Relaxed surfaces of IrAuAg2S4 (Pbam)

Miller indices refer to the conventional cell with roughly a = 7.2 Å, b = 12.4 Å, c = 3.6 Å. A slab's termination, or an adsorbate's site, needn't be the most stable one. Unless it was free, the lattice is the bulk crystal's, which may come from another functional.

A (100) slab (8 Ag, 4 Au, 4 Ir and 16 S atoms), relaxed in r2SCAN:
32
Lattice="3.5608 0 0 0 12.3427 0 0 0 29.9049" pbc="T T F"
S 3.481 5.851 7.952
Ag 2.984 3.567 8.401
S 2.039 1.394 8.961
Au 1.694 6.271 9.493
Ir 0.216 0.028 9.814
S 2.002 10.879 10
Ag 1.521 3.139 10.688
S 3.472 6.941 10.924
Ag 1.862 9.35 11.83
S 0.149 0.765 11.88
S 1.668 4.503 12.666
Ir 3.455 6.044 13.088
Au 1.915 12.205 13.225
S 1.682 7.586 13.508
Ag 1.787 2.785 14.388
S 0.127 11.369 14.6
S 3.44 5.198 15.268
Ag 1.78 8.957 15.48
S 1.884 1.415 16.361
Au 1.651 6.034 16.643
Ir 0.112 12.215 16.781
S 1.899 10.675 17.202
Ag 1.704 3.178 18.038
S 3.418 6.936 17.988
S 0.094 0.77 18.945
Ag 2.045 9.31 19.181
S 1.564 4.708 19.868
Ir 3.351 6.2 20.054
Au 1.873 0.099 20.375
S 1.528 7.565 20.907
Ag 0.582 9.738 21.467
S 0.086 12.022 21.916

A (110) slab (8 Ag, 4 Au, 4 Ir and 16 S atoms), relaxed in r2SCAN with the first 13 atoms held:
32
Lattice="3.5608 0 0 0 14.2774 0 0 0 26.448" pbc="T T F"
Ag 1.78 12.131 11.035
Au 1.78 1.879 11.436
Au 1.78 9.018 11.436
Ag 1.78 5.905 11.837
S 0 3.281 12.224
S 0 9.01 13.044
S 1.78 11.928 13.404
Ag 1.78 14.268 13.943
S 1.78 5.216 14.137
Ir 0 3.683 14.538
Ir 0 10.822 14.538
S 1.78 2.151 14.938
Ag 1.78 7.375 15.132
S 1.78 8.305 7.21
Ag 1.781 10.674 7.683
S 1.781 1.563 7.943
Ir 0 0.166 8.521
Ir 0 7.386 8.454
S 1.781 12.847 8.708
Ag 1.781 3.787 8.831
S 1.78 6.128 9.425
S 0 9.072 9.846
S 0 0.464 10.693
S 1.731 9.758 15.779
S 0.001 12.723 15.9
S 0.013 4.021 16.84
Au 1.782 13.14 17.402
Ag 0.611 8.352 17.455
Ag 0.008 1.702 17.624
Au 1.798 5.327 17.751
S 0.019 6.493 18.844
S 0.002 13.874 18.805

A (210) slab (12 Ag, 6 Au, 6 Ir and 24 S atoms), relaxed in r2SCAN with the first 23 atoms held:
48
Lattice="3.5608 0 0 0 25.7075 0 0 0 27.1287" pbc="T T F"
Ag 1.78 0.519 11.224
Ir 0 4.007 11.479
Au 1.78 16.861 11.479
Ag 1.78 7.495 11.733
Ag 1.78 19.979 11.841
S 0 22.618 12.098
S 1.78 2.659 12.311
S 0 16.464 13.037
S 1.78 9.351 13.221
Ir 0 10.935 13.201
S 1.78 12.518 13.182
Au 1.78 23.788 13.201
S 0 5.405 13.365
S 1.78 19.21 14.091
S 0 24.958 14.305
Ag 1.78 1.891 14.562
Ag 1.78 14.374 14.67
Au 1.78 5.009 14.924
Ir 0 17.862 14.924
Ag 1.78 21.35 15.179
Ag 1.78 8.126 15.286
S 0 10.766 15.543
S 1.78 16.515 15.757
S 1.78 17.243 7.209
Ir 3.56 16.053 8.221
Ag 1.781 19.422 8.211
S 3.531 9.159 8.382
S 1.779 14.655 8.806
Ag 2.81 7.055 9.242
Au 1.754 10.037 9.727
S 1.781 21.261 9.747
S 1.781 24.356 9.718
Ir 0.001 22.854 9.931
S 0 17.378 9.975
S 1.827 5.188 10.468
S 3.542 11.152 10.866
Ag 1.78 13.704 11.012
Ir 3.495 24.763 16.473
S 3.558 5.162 16.572
Au 1.78 11.996 16.589
S 1.707 23.269 16.667
S 1.667 0.661 16.772
Ag 0.669 2.88 16.891
S 3.558 19.217 16.875
S 0 12.97 17.817
Ag 3.56 15.372 18.067
Au 1.778 18.347 18.213
S 3.558 17.386 19.458

A (021) slab (16 Ag, 8 Au, 8 Ir and 32 S atoms), relaxed in r2SCAN:
64
Lattice="7.1765 0 0 0 14.2499 0 0 0 26.7369" pbc="T T F"
S 2.986 5.6 7.889
S 0.458 12.89 8.074
Au 0.722 5.066 8.348
S 2.042 10.034 8.288
S 1.509 2.707 8.422
Ag 1.484 7.619 8.535
Ir 3.639 3.537 8.907
Ir 7.07 10.789 8.898
S 4.894 11.446 8.93
Ag 2.28 14.119 8.938
Ag 5.973 0.025 9.043
Ag 4.433 7.259 9.124
S 5.842 4.344 9.33
S 6.568 8.502 9.5
S 4.08 1.33 9.628
Au 3.549 9.925 10.155
Au 0.026 2.62 10.362
S 3.151 3.962 11.089
S 0.415 11.146 11.059
S 2.186 8.301 11.352
S 1.4 1.049 11.527
Ag 1.188 5.259 11.52
Ag 2.425 12.369 11.557
Ag 4.805 5.597 11.745
Ir 7.146 8.955 11.78
Ag 5.895 12.697 11.757
Ir 3.595 1.802 11.915
S 4.939 9.698 12.172
S 5.813 2.503 12.33
S 6.745 6.736 12.519
S 4.011 13.838 12.653
Au 3.579 8.063 13.273
Au 7.167 0.855 13.464
S 0.422 9.329 14.084
S 3.157 2.182 14.218
S 2.225 6.415 14.407
S 1.351 13.47 14.565
Ir 0.007 7.116 14.822
Ag 1.217 3.321 14.992
Ag 2.307 10.471 14.98
Ir 3.557 14.213 14.957
Ag 4.776 3.658 15.217
S 4.988 7.869 15.21
Ag 6.013 10.799 15.18
S 5.775 0.617 15.385
S 6.739 4.956 15.647
S 4.003 12.021 15.677
Au 3.615 6.298 16.375
Au 7.138 13.243 16.581
S 0.492 7.588 17.109
S 2.979 0.416 17.237
S 2.254 4.574 17.407
Ag 0.844 1.659 17.613
Ag 2.385 8.893 17.694
Ir 0.051 5.381 17.83
Ag 5.868 9.048 17.799
S 1.305 11.722 17.807
Ir 3.482 12.379 17.839
Ag 5.072 1.298 18.202
S 5.097 6.211 18.314
Au 4.31 3.852 18.389
S 5.63 13.134 18.449
S 4.046 10.278 18.663
S 6.575 3.318 18.847
